Relaxed crystal structures

AcBi3S6 (P21/m), relaxed in r2SCAN+rVV10:
{"group": "P2_1/m", "cell": {"a": 11.604, "b": 4.088, "c": 11.766, "beta": 107.63}, "sites": [["Bi", "2e", 0.0551, 0.25, 0.1645], ["Bi", "2e", 0.3445, 0.25, 0.9042], ["Bi", "2e", 0.814, 0.25, 0.5206], ["Ac", "2e", 0.4545, 0.25, 0.3059], ["S", "2e", 0.0256, 0.25, 0.3835], ["S", "2e", 0.0996, 0.25, 0.9259], ["S", "2e", 0.3816, 0.25, 0.5353], ["S", "2e", 0.5745, 0.25, 0.8969], ["S", "2e", 0.6994, 0.25, 0.2486], ["S", "2e", 0.7572, 0.25, 0.7247]]}

AcBi3S6 (P21/m), relaxed in r2SCAN+rVV10:
{"group": "P2_1/m", "cell": {"a": 11.453, "b": 4.068, "c": 10.918, "beta": 91.92}, "sites": [["Bi", "2e", 0.5371, 0.25, 0.1746], ["Ac", "2e", 0.6854, 0.75, 0.5142], ["S", "2e", 0.6298, 0.75, 0.0445], ["S", "2e", 0.7301, 0.25, 0.3163], ["S", "2e", 0.4596, 0.75, 0.3575], ["Bi", "2e", -0.0153, 0.25, 0.3139], ["Bi", "2e", 0.1674, 0.75, 0.0458], ["S", "2e", 0.1081, 0.75, 0.4385], ["S", "2e", 0.2051, 0.25, 0.2069], ["S", "2e", 0.95, 0.75, 0.1235]]}
